Computed properties of FeNi3Ag (Cmcm)

FeNi3Ag was modelled from FePd3Cu (Cmcm; itself a constructed crystal) by replacing Cu by Ag, then replacing Pd by Ni.

Method
Our DFT code relaxed the cell in PBEsol, with our DFT code's soft PAW datasets, plane waves to 420 eV, Gaussian smearing of 0.1 eV. That geometry also served for the hybrid HSE06 (our DFT code). A copy was also relaxed with the machine-learned potential PET-OMat-S.

Computing times, on virtual CPUs of a shared Intel Xeon server
Method | k-points | One run
PBEsol (our DFT code) | 8×8×8 | 2.4 min on 4 CPUs
r2SCAN (VASP) | 8×8×8 | not given
MGGAC (VASP) | 8×8×8 | not given
HISS (our DFT code) | 8×8×8 | 6.8 min on 16 CPUs
HSE06 (our DFT code) | 8×8×8 | 6.8 min on 16 CPUs
PET-OMat-S | n/a | under 1 s on 1 CPU
PBEsol+DMFT (w2dynamics) | 10×10×10 | not given
One run is the wall time to compute the 10-atom cell from scratch, at fixed geometry with those k-points, plus any analysis of its bands, orbitals and charges, which differs between methods. DMFT's k-points and times are for primitive cells, which can have fewer atoms, and one run covers its bands and all the iterations of its loop.

HSE06 tends to make a metal's bands too wide and its moments too large, so a GGA is often nearer to measurement. The density of states is a broadened average over interpolated bands, and can be 20% or more from the value at the Fermi level itself. Bulk FeNi3Ag was computed with parallel spins. At its relaxed geometry under PBEsol, the lower of two antiparallel starts ends within 15 meV per magnetic atom, so the true order is left open.

Structure
The crystal is orthorhombic (Cmcm). Its primitive cell in fractional coordinates:
a, b, c = 3.667, 3.694, 8.938 Å; α, β, γ = 78.07°, 90°, 90°
Fe 0.75 0.851 0.298
Fe 0.25 0.149 0.702
Ag 0.75 0.6473 0.7053
Ag 0.25 0.3527 0.2947
Ni 0.75 0.4548 0.0904
Ni 0.25 0.5452 0.9096
Ni 0.75 0.2498 0.5004
Ni 0.25 0.7502 0.4996
Ni 0.75 0.0464 0.9071
Ni 0.25 0.9536 0.0929

Stability
At 0 K, PBEsol finds no imaginary vibration at the zone centre. In PBEsol it is unstable against its elements.

Properties
Formation energy (eV/atom): PBEsol gives 0.163, PET-OMat-S gives 0.155
Spin moment per atom (μB): PBEsol gives 0.93, HSE06 gives 1.12
Volume per atom (Å³): PBEsol gives 11.84, PET-OMat-S gives 12.33
Bulk modulus (GPa): PBEsol gives 193, PET-OMat-S gives 148
Density of states at E_F (states/eV per atom): PBEsol gives 0.84, HSE06 gives 0.30

It has no band gap in PBEsol, and the states at the Fermi level are mainly Ni d. It has none in HISS or HSE06 either. Dynamical mean-field theory (PBEsol+DMFT in w2dynamics; U = 6.6 eV and J = 0.82 eV on Fe d; U = 8.5 eV and J = 0.93 eV on Ni d) describes the paramagnet at 600 K. Such results depend on U and J. The paramagnet is a bad metal, in which d electrons of Fe scatter too strongly to form quasiparticles, so it has no mass enhancement. It has unscreened d moments of up to 2.6 μB.